Relaxed structures from a DFT study of these cases:
- H2 adsorbed on a full inhibitor layer of pyrrole (bound by pyrrole → C4H4N* + ½ H2; 4.6 per nm²) on bare Mo(110)
- the reaction C4H4N* + H2 → pyrrole + H* at a full inhibitor layer of pyrrole (bound by pyrrole → C4H4N* + ½ H2; 4.6 per nm²) on bare Mo(110)

They can include metastable forms and reference structures, such as a clean host or a free molecule. Learned potentials proposed many of the starting structures, and made any amorphous part.

A slab (C24H25Mo88N6), relaxed in r2SCAN+rVV10 with the first 44 atoms held:
143
Lattice="12.9631 0 0 -6.1003 11.8623 0 0 0 27.5" pbc="T T F"
Mo 6.482 0 6
Mo 9.15 0.539 6
Mo 11.819 1.078 6
Mo 1.525 1.618 6
Mo 4.194 2.157 6
Mo 6.863 2.696 6
Mo 9.532 3.235 6
Mo -0.762 3.774 6
Mo 1.906 4.314 6
Mo 4.575 4.853 6
Mo 7.244 5.392 6
Mo -3.05 5.931 6
Mo -0.381 6.47 6
Mo 2.288 7.01 6
Mo 4.957 7.549 6
Mo 7.625 8.088 6
Mo -2.669 8.627 6
Mo 0 9.166 6
Mo 2.669 9.706 6
Mo 5.338 10.245 6
Mo -4.957 10.784 6
Mo -2.288 11.323 6
Mo 0 0 8.223
Mo 2.669 0.539 8.223
Mo 5.338 1.078 8.223
Mo 8.007 1.618 8.223
Mo 10.676 2.157 8.223
Mo 0.381 2.696 8.223
Mo 3.05 3.235 8.223
Mo 5.719 3.774 8.223
Mo 8.388 4.314 8.223
Mo -1.906 4.853 8.223
Mo 0.763 5.392 8.223
Mo 3.431 5.931 8.223
Mo 6.1 6.47 8.223
Mo 8.769 7.01 8.223
Mo -1.525 7.549 8.223
Mo 1.144 8.088 8.223
Mo 3.813 8.627 8.223
Mo 6.482 9.166 8.223
Mo -3.813 9.706 8.223
Mo -1.144 10.245 8.223
Mo 1.525 10.784 8.223
Mo 4.194 11.323 8.223
Mo 9.158 0.538 10.429
Mo 1.541 1.597 10.434
Mo 6.857 2.695 10.437
Mo 9.9 5.923 10.365
Mo 7.593 8.077 10.447
Mo 0.004 9.168 10.416
Mo 5.34 10.272 10.403
Mo 6.489 0.006 10.455
Mo 11.814 1.079 10.479
Mo 4.173 2.151 10.482
Mo 9.522 3.226 10.488
Mo -0.761 3.792 10.461
Mo 1.898 4.301 10.502
Mo 4.574 4.86 10.459
Mo 7.228 5.366 10.479
Mo -0.384 6.472 10.474
Mo 2.291 7.002 10.462
Mo 4.941 7.548 10.467
Mo -2.666 8.621 10.451
Mo 2.677 9.722 10.475
Mo -4.936 10.772 10.472
Mo -2.258 11.299 10.452
Mo 8.816 6.943 12.518
Mo -1.533 7.568 12.535
Mo 1.5 10.808 12.545
Mo 7.995 1.619 12.647
Mo 10.661 2.123 12.617
Mo 0.402 2.676 12.611
Mo 3.016 3.235 12.622
Mo 5.693 3.749 12.648
Mo -1.919 4.898 12.568
Mo 3.817 8.738 12.599
Mo 6.531 9.15 12.577
Mo -1.154 10.235 12.578
Mo 6.864 11.804 12.61
Mo 2.669 0.456 12.669
Mo 5.331 1.09 12.684
Mo 8.425 4.357 12.674
Mo 3.407 5.909 12.664
Mo 1.116 8.125 12.657
Mo -3.836 9.62 12.705
Mo 4.217 11.317 12.735
Mo 6.087 6.493 12.781
Mo 0.733 5.483 12.858
H -2.678 10.762 13.744
N 1.765 2.192 14.325
N -0.966 3.014 14.289
H 0.216 0.673 14.433
N 7.493 3.426 14.422
N 2.974 8.005 14.382
C 1.366 0.802 14.508
C -0.885 4.423 14.511
C 7.67 8.875 14.63
C 7.804 2.061 14.728
C 6.118 3.665 14.742
H 0.182 4.725 14.676
C 3.312 6.647 14.705
C 8.038 6.554 14.689
C 8.729 7.834 14.663
C 6.394 8.12 14.661
C 1.618 8.269 14.73
C 6.531 1.359 14.785
C 5.485 2.364 14.798
N 6.636 6.734 14.771
C 0.969 6.969 14.832
C 2.033 5.952 14.857
N 4.077 11.101 14.851
H 1.969 11.286 15.091
C 11.102 2.493 15.181
H 8.453 5.677 15.171
H -3.318 7.983 15.222
H 5.527 8.51 15.183
H 6.395 0.417 15.298
H 10.961 1.423 15.275
H 4.54 2.183 15.284
H 5.857 4.54 15.325
H 7.76 9.734 15.283
H 8.629 1.842 15.392
H 4.139 6.497 15.396
H 0.055 6.846 15.398
H 1.398 9.112 15.373
H 6.112 10.85 15.432
C 2.347 2.594 15.491
H 1.939 5.113 15.532
H 2.814 3.563 15.567
C -1.808 4.716 15.577
C 2.919 11.153 15.588
C 1.807 0.441 15.828
C 5.093 10.926 15.767
C 10.567 3.528 15.972
H -1.96 5.691 16.017
H -4.49 11.356 16.306
C 2.408 1.542 16.408
H 9.821 3.402 16.742
C 3.18 11.014 16.933
C 4.588 10.877 17.048
H 2.859 1.593 17.388
H 2.454 11.012 17.732
H 5.161 10.765 17.956

A slab (C24H25Mo88N6), relaxed in r2SCAN+rVV10 with the first 44 atoms held:
143
Lattice="12.9631 0 0 -6.1003 11.8623 0 0 0 27.5" pbc="T T F"
Mo 6.482 0 6
Mo 9.15 0.539 6
Mo 11.819 1.078 6
Mo 1.525 1.618 6
Mo 4.194 2.157 6
Mo 6.863 2.696 6
Mo 9.532 3.235 6
Mo -0.762 3.774 6
Mo 1.906 4.314 6
Mo 4.575 4.853 6
Mo 7.244 5.392 6
Mo -3.05 5.931 6
Mo -0.381 6.47 6
Mo 2.288 7.01 6
Mo 4.956 7.549 6
Mo 7.625 8.088 6
Mo -2.669 8.627 6
Mo 0 9.166 6
Mo 2.669 9.706 6
Mo 5.338 10.245 6
Mo -4.956 10.784 6
Mo -2.288 11.323 6
Mo 0 0 8.223
Mo 2.669 0.539 8.223
Mo 5.338 1.078 8.223
Mo 8.007 1.618 8.223
Mo 10.676 2.157 8.223
Mo 0.381 2.696 8.223
Mo 3.05 3.235 8.223
Mo 5.719 3.774 8.223
Mo 8.388 4.314 8.223
Mo -1.906 4.853 8.223
Mo 0.763 5.392 8.223
Mo 3.431 5.931 8.223
Mo 6.1 6.47 8.223
Mo 8.769 7.01 8.223
Mo -1.525 7.549 8.223
Mo 1.144 8.088 8.223
Mo 3.813 8.627 8.223
Mo 6.482 9.166 8.223
Mo -3.813 9.706 8.223
Mo -1.144 10.245 8.223
Mo 1.525 10.784 8.223
Mo 4.194 11.323 8.223
Mo 9.156 0.54 10.43
Mo 1.538 1.592 10.442
Mo 6.856 2.701 10.436
Mo 9.899 5.926 10.364
Mo 7.594 8.077 10.449
Mo -2.665 8.618 10.448
Mo 0.001 9.164 10.422
Mo 5.335 10.271 10.403
Mo -2.264 11.293 10.448
Mo 6.49 0.013 10.463
Mo 11.814 1.078 10.477
Mo 4.173 2.143 10.483
Mo 9.523 3.225 10.486
Mo -0.762 3.79 10.453
Mo 1.898 4.299 10.498
Mo 4.575 4.857 10.455
Mo 7.228 5.37 10.476
Mo -0.382 6.475 10.477
Mo 2.293 6.997 10.465
Mo 4.94 7.546 10.467
Mo 2.673 9.721 10.477
Mo -4.937 10.771 10.466
Mo 8.81 6.944 12.521
Mo -1.54 7.575 12.547
Mo 1.506 10.814 12.542
Mo 10.678 2.119 12.611
Mo 0.394 2.692 12.606
Mo 3.019 3.229 12.613
Mo 5.68 3.746 12.629
Mo -1.915 4.898 12.562
Mo 3.802 8.736 12.603
Mo 6.517 9.143 12.573
Mo -1.178 10.216 12.568
Mo 6.861 11.797 12.604
Mo 2.659 0.416 12.666
Mo 5.332 1.077 12.712
Mo 7.985 1.629 12.657
Mo 8.446 4.34 12.667
Mo 3.402 5.904 12.657
Mo 1.118 8.125 12.668
Mo -3.859 9.619 12.706
Mo 4.207 11.315 12.735
Mo 6.087 6.485 12.785
Mo 0.733 5.471 12.854
H -1.833 11.747 13.754
N 1.755 2.149 14.303
N -0.964 3.003 14.299
H 0.21 0.631 14.439
N 7.584 3.383 14.426
N 2.929 8.039 14.386
C 1.36 0.761 14.497
C -0.891 4.413 14.519
C 7.663 8.881 14.623
C 6.206 3.671 14.711
H 0.176 4.719 14.676
C 8.013 6.557 14.689
C 3.301 6.68 14.686
C 8.715 7.833 14.664
C 6.379 8.133 14.655
C 6.557 1.362 14.823
C 7.843 2.024 14.759
C 5.536 2.391 14.802
C 2.037 5.955 14.841
N 6.614 6.747 14.778
C 0.956 6.953 14.841
C 1.574 8.266 14.752
N 4.061 11.094 14.854
H 1.946 11.235 15.067
C 11.115 2.479 15.196
H 8.425 5.677 15.167
H -3.335 7.975 15.23
H 5.517 8.531 15.179
H 6.393 0.425 15.335
H 10.971 1.408 15.281
H 4.591 2.245 15.298
H 5.976 4.549 15.305
H 7.753 9.742 15.275
H 8.696 1.761 15.366
H 4.124 6.548 15.386
H 0.043 6.805 15.402
H 1.322 9.108 15.381
C 2.362 2.554 15.454
H 2.812 3.532 15.523
H 1.97 5.113 15.516
H 6.093 10.865 15.46
C -1.801 4.699 15.598
C 2.893 11.11 15.574
C 1.833 0.402 15.806
C 5.067 10.916 15.78
C 10.58 3.508 15.993
H -1.955 5.673 16.04
H -4.454 11.319 16.293
C 2.447 1.505 16.371
H 9.837 3.378 16.765
C 3.137 10.945 16.919
C 4.545 10.83 17.052
H 2.919 1.558 17.34
H 2.4 10.912 17.707
H 5.106 10.706 17.966
